Relaxed surfaces of Na2MoTe4O12 (C2/c)

Miller indices refer to the conventional cell with roughly a = 17.3 Å, b = 5.8 Å, c = 11.3 Å, beta = 104.4°. A slab's termination, or an adsorbate's site, needn't be the most stable one. Unless it was free, the lattice is the bulk crystal's, which may come from another functional.

A (110) slab (4 Mo, 8 Na, 48 O and 16 Te atoms), relaxed in r2SCAN:
76
Lattice="9.1522 0 0 -2.7864 10.9745 0 0 0 26.0291" pbc="T T F"
O 6.045 8.69 7.453
Na 3.716 8.749 7.619
O 0.217 4.286 8.145
Te 6.48 10.355 8.193
O 4.276 6.698 8.425
O 1.539 1.953 8.473
Te 6.098 6.619 8.516
O 1.999 8.536 9.04
O 7.958 2.128 9.111
O 4.833 10.37 9.198
Mo 0.515 3.063 9.298
Te 1.295 6.819 9.255
O 5.42 1.083 9.4
O -1.479 9.855 9.493
O 6.088 4.879 9.553
O -0.469 7.274 9.628
Na 4.21 3.191 9.885
O 6.178 7.581 10.171
Te 1.249 10.582 10.167
O 1.994 3.941 10.278
Te 7.031 1.037 10.389
Na 3.965 8.244 10.627
O -0.539 4.268 10.821
O 0.502 1.666 11.047
O 1.971 6.648 11.051
O 3.35 1.161 11.245
Mo -1.47 8.44 11.164
O 6.183 2.828 11.321
Te 6.869 4.595 11.308
O 2.667 10.19 11.302
O 0.141 9.357 11.432
Te 1.976 4.786 12.044
O 6.588 9.506 12.008
O 3.839 4.749 12.07
Te 1.699 1.117 12.33
O -1.219 7.148 12.298
Na 1.757 8.419 12.886
O 2.189 2.788 13.042
O 4.177 8.186 12.987
Na 4.609 2.556 13.143
O 7.585 3.827 13.731
Te 4.667 9.858 13.699
O -0.223 1.469 14.021
O 2.527 6.226 13.959
Te 4.39 6.189 13.985
O 6.224 1.617 14.597
O 3.698 0.785 14.727
Te -0.503 6.38 14.721
O 0.183 8.147 14.708
O 3.016 9.813 14.784
Mo 7.835 2.534 14.865
O 4.395 4.326 14.978
O 5.863 9.309 14.982
O 6.905 6.707 15.208
Na 2.401 2.731 15.403
Te -0.666 9.938 15.64
O 4.372 7.034 15.751
Te 5.116 0.392 15.862
O 0.187 3.393 15.858
Na 2.156 7.784 16.144
O 6.835 3.7 16.401
O 7.844 1.119 16.536
O 0.278 6.096 16.476
O 0.946 9.892 16.629
Mo 5.851 7.912 16.731
O 1.532 0.605 16.831
Te 5.071 4.156 16.774
O -1.592 8.847 16.918
O 4.367 2.439 16.989
Te 0.268 4.355 17.513
O 2.09 4.277 17.604
O 4.826 9.021 17.556
Te -0.114 0.619 17.836
O 6.148 6.689 17.884
Na 2.649 2.225 18.41
O 0.32 2.284 18.576

A (110) slab (4 Mo, 8 Na, 48 O and 16 Te atoms), relaxed in r2SCAN:
76
Lattice="9.1522 0 0 -2.7864 10.9745 0 0 0 25.881" pbc="T T F"
O 5.905 8.547 7.495
Na 7.067 3.441 7.8
O 0.121 4.054 8.083
Te 6.302 10.247 8.187
Te 5.874 6.658 8.417
O 1.664 1.867 8.489
O 4.077 6.586 8.624
O 8.05 1.956 9.098
O 1.949 8.624 9.128
Te 1.324 6.87 9.175
O 5.492 1.151 9.289
Mo 0.619 2.941 9.322
O 6.147 4.753 9.403
O -1.506 9.789 9.353
O 4.835 10.259 9.397
O -0.47 7.23 9.506
Na 4.178 3.123 9.985
Te 1.223 10.528 10.019
O 6.175 7.491 10.117
O 2.004 3.92 10.249
Te 6.983 0.959 10.419
Na 3.949 8.295 10.438
O -0.537 4.191 10.764
O 0.534 1.651 11.029
O 1.93 6.615 10.999
Mo -1.46 8.389 11.042
O 3.344 1.14 11.18
Te 6.872 4.584 11.199
O 2.667 10.285 11.19
O 6.158 2.838 11.323
O 0.166 9.35 11.279
O 6.628 9.451 11.914
Te 1.956 4.816 12.025
O 3.832 4.771 12.033
O -1.138 7.124 12.185
Te 1.759 1.112 12.301
Na 1.732 8.397 12.746
O 4.133 8.193 12.862
O 2.233 2.782 13.019
Na 4.633 2.577 13.135
Te 4.607 9.863 13.58
O 7.504 3.85 13.696
O 2.534 6.204 13.848
Te 4.409 6.159 13.856
O -0.262 1.523 13.968
O 6.2 1.624 14.602
O 0.208 8.136 14.558
O 3.698 0.689 14.691
Te -0.506 6.391 14.682
O 3.021 9.834 14.701
Mo 7.826 2.586 14.839
O 4.436 4.359 14.882
O 5.832 9.323 14.853
O 6.902 6.783 15.118
Na 2.416 2.68 15.443
Te -0.617 10.015 15.462
O 4.362 7.054 15.632
O 0.191 3.483 15.764
Te 5.143 0.446 15.862
Na 2.187 7.852 15.896
O 6.836 3.745 16.376
O 1.531 0.716 16.484
O 7.872 1.185 16.528
O 0.218 6.221 16.478
Mo 5.746 8.033 16.559
O 0.873 9.823 16.592
Te 5.041 4.105 16.706
O 4.417 2.35 16.753
O -1.684 9.018 16.783
O 2.289 4.388 17.257
O 4.702 9.107 17.392
Te 0.492 4.317 17.464
Te 0.064 0.728 17.694
O 6.244 6.921 17.798
Na -0.701 7.533 18.081
O 0.46 2.427 18.386
